Relaxed point defects in ZrHf11Ni12 (Imm2)

Each is one defect in a periodic cell, named by the atoms that it adds and removes. Nearby atoms may have rearranged, and its site needn't be the most stable one. Unless it was free, the lattice is the bulk crystal's, which may come from another functional.

One Hf vacancy (Hf32Ni36Zr3), relaxed in r2SCAN:
71
Lattice="0 9.6529 0 -12.1397 -4.8264 4.9231 -24.2793 0 19.6925" pbc="T T T"
Ni -1.988 8.029 0.81
Hf -6.131 1.584 3.54
Hf -6.16 4.858 3.537
Hf -6.015 8.049 3.518
Ni -8.147 -0.172 4.117
Ni -8.135 3.198 4.087
Ni -8.154 6.664 4.075
Ni -10.124 -0.134 5.716
Ni -10.116 3.203 5.711
Ni -10.111 6.591 5.717
Hf -12.179 -1.608 6.347
Hf -12.122 1.58 6.26
Hf -8.119 1.589 6.265
Zr -12.116 4.844 6.266
Hf -8.123 4.852 6.258
Hf -8.058 8.05 6.353
Hf -14.164 -0.004 8.473
Hf -14.133 3.222 8.486
Hf -14.178 6.45 8.484
Ni -16.229 -1.6 9.01
Ni -16.17 1.592 9.017
Ni -12.132 1.577 9.007
Ni -16.165 4.85 9.023
Ni -12.126 4.879 9.026
Ni -12.115 8.038 9.083
Ni -18.224 1.663 10.64
Ni -18.213 4.794 10.646
Ni -18.262 -1.616 10.656
Ni -14.126 1.523 10.678
Ni -14.124 4.946 10.687
Ni -14.146 8.032 10.674
Zr -16.228 0.003 11.213
Hf -16.128 3.23 11.215
Hf -16.228 6.437 11.209
Hf -22.25 -1.613 13.373
Hf -22.249 1.621 13.39
Hf -18.214 1.614 13.407
Hf -22.274 4.818 13.372
Hf -18.197 4.813 13.402
Hf -18.266 8.034 13.411
Ni -20.251 0.037 13.932
Ni -20.255 6.371 13.935
Ni -20.26 3.221 14.001
Ni -22.253 -0.071 15.592
Ni -22.271 6.506 15.587
Hf -24.316 -1.599 16.126
Hf -20.204 8.029 16.125
Hf -24.137 1.645 16.181
Hf -20.35 1.611 16.162
Hf -24.175 4.81 16.17
Zr -20.412 4.765 16.197
Hf -26.251 0.027 18.303
Hf -26.353 3.213 18.291
Hf -26.234 6.408 18.315
Ni -28.291 -1.621 18.857
Ni -28.354 1.595 18.869
Ni -24.227 1.802 18.857
Ni -24.234 4.625 18.858
Ni -28.355 4.837 18.882
Ni -24.249 8.053 18.855
Ni -30.363 -1.615 20.521
Ni -30.396 1.485 20.531
Ni -26.307 1.656 20.49
Ni -26.304 4.783 20.493
Ni -30.396 4.919 20.53
Hf -28.29 -0.007 21.055
Hf -28.398 3.212 21.065
Hf -28.3 6.429 21.058
Ni -34.407 -1.59 23.166
Hf -34.422 1.553 23.237
Hf -34.379 4.893 23.231

One Zr vacancy (Hf33Ni36Zr2), relaxed in r2SCAN:
71
Lattice="0 9.6529 0 -12.1397 -4.8264 4.9231 -24.2793 0 19.6925" pbc="T T T"
Ni -1.971 1.41 0.831
Ni -1.983 4.826 0.839
Ni -1.971 8.243 0.831
Hf -6.008 4.826 3.548
Hf -6.102 1.606 3.564
Hf -6.102 8.046 3.564
Ni -8.142 0 4.125
Ni -8.097 3.253 4.125
Ni -8.097 6.4 4.125
Ni -10.157 0 5.763
Ni -10.169 3.416 5.754
Ni -10.169 6.236 5.754
Hf -12.14 -1.675 6.309
Hf -8.165 1.636 6.309
Hf -12.14 1.674 6.309
Hf -8.034 4.826 6.328
Hf -8.165 8.016 6.309
Ni -12.14 4.826 6.397
Hf -14.026 3.249 8.439
Hf -14.026 6.403 8.439
Hf -14.19 0 8.487
Ni -16.142 -1.73 9.003
Ni -12.14 1.542 9.027
Ni -16.142 1.73 9.003
Ni -16.17 4.826 9.015
Ni -12.14 8.111 9.027
Ni -14.137 4.826 10.606
Ni -18.189 -1.641 10.668
Ni -18.189 1.641 10.668
Ni -14.143 1.671 10.681
Ni -18.248 4.826 10.681
Ni -14.143 7.982 10.681
Zr -16.136 0 11.212
Hf -16.191 3.233 11.212
Hf -16.191 6.419 11.212
Hf -22.394 -1.577 13.362
Hf -22.394 1.577 13.362
Hf -18.178 1.606 13.41
Hf -22.23 4.826 13.41
Hf -18.272 4.826 13.394
Hf -18.178 8.046 13.41
Ni -20.249 0 13.938
Ni -20.278 3.097 13.927
Ni -20.278 6.556 13.927
Ni -22.283 0 15.529
Ni -22.277 3.155 15.604
Ni -22.277 6.497 15.604
Hf -20.228 1.593 16.135
Zr -20.284 4.826 16.136
Hf -20.228 8.06 16.135
Hf -24.28 -1.596 16.163
Hf -24.28 1.596 16.163
Hf -24.28 4.826 16.174
Hf -26.348 0 18.264
Hf -26.268 3.194 18.364
Hf -26.268 6.459 18.364
Ni -28.323 -1.574 18.895
Ni -24.28 1.455 18.9
Ni -28.323 1.573 18.895
Ni -28.278 4.826 18.895
Ni -24.28 4.826 18.907
Ni -24.28 8.197 18.9
Ni -30.371 -1.641 20.515
Ni -30.371 1.641 20.515
Ni -30.311 4.826 20.527
Hf -28.386 0 21.098
Hf -28.255 3.19 21.078
Hf -28.255 6.463 21.078
Hf -34.351 4.826 23.187
Hf -34.431 -1.633 23.288
Hf -34.431 1.633 23.288

One Ni vacancy (Hf33Ni35Zr3), relaxed in r2SCAN:
71
Lattice="0 9.6529 0 -12.1397 -4.8264 4.9231 -24.2793 0 19.6925" pbc="T T T"
Ni -2.022 1.644 0.82
Ni -2.019 4.8 0.823
Ni -2.02 8.035 0.82
Hf -6.075 1.599 3.549
Hf -6.09 4.837 3.543
Hf -6.065 8.047 3.532
Ni -8.103 -0.022 4.104
Ni -8.091 3.208 4.101
Ni -8.103 6.474 4.085
Ni -10.112 3.204 5.736
Ni -10.12 -0.003 5.768
Ni -10.111 6.455 5.766
Hf -12.13 -1.603 6.319
Hf -12.143 1.599 6.293
Hf -8.091 1.602 6.297
Zr -12.137 4.832 6.298
Hf -8.093 4.833 6.293
Hf -8.1 8.048 6.32
Hf -14.168 0.005 8.468
Hf -14.163 3.22 8.481
Hf -14.182 6.434 8.476
Ni -16.197 -1.607 9.018
Ni -16.183 1.612 9.018
Ni -12.142 1.611 9.017
Ni -16.182 4.827 9.021
Ni -12.137 4.838 9.034
Ni -12.134 8.038 9.057
Ni -18.222 -1.619 10.667
Ni -18.218 1.645 10.664
Ni -14.153 1.585 10.669
Ni -18.211 4.806 10.668
Ni -14.155 4.87 10.673
Ni -14.151 8.03 10.661
Zr -16.199 0 11.222
Hf -16.172 3.225 11.212
Hf -16.201 6.432 11.218
Hf -22.247 -1.61 13.386
Hf -22.246 1.615 13.432
Hf -18.202 1.604 13.399
Hf -22.269 4.826 13.414
Hf -18.184 4.829 13.39
Hf -18.228 8.041 13.406
Ni -20.233 0.007 13.943
Ni -20.234 6.418 13.94
Ni -20.233 3.219 13.971
Ni -22.251 -0.059 15.593
Ni -22.263 6.498 15.588
Hf -24.313 -1.604 16.143
Hf -24.25 1.591 16.129
Hf -20.254 1.58 16.125
Hf -24.265 4.849 16.126
Zr -20.272 4.828 16.13
Hf -20.197 8.041 16.14
Hf -26.303 0.011 18.311
Hf -26.289 3.216 18.304
Hf -26.289 6.426 18.322
Ni -28.315 -1.618 18.864
Ni -28.33 1.622 18.867
Ni -24.268 1.629 18.856
Ni -28.33 4.817 18.881
Ni -24.272 4.806 18.859
Ni -24.282 8.047 18.867
Ni -30.35 -1.62 20.507
Ni -30.357 1.567 20.515
Ni -30.36 4.863 20.52
Hf -28.311 -0.002 21.062
Hf -28.344 3.216 21.064
Hf -28.313 6.432 21.066
Hf -34.404 1.611 23.236
Hf -34.382 4.827 23.229
Hf -34.403 -1.605 23.333
